Relaxed crystal structures

La2Ni (Pnma), relaxed in PBEsol:
{"group": "Pnma", "cell": {"a": 6.981, "b": 5.08, "c": 8.547}, "sites": [["La", "4c", 0.1403, 0.25, 0.3958], ["La", "4c", 0.0002, 0.25, 0.8351], ["Ni", "4c", 0.2472, 0.25, 0.0696]]}
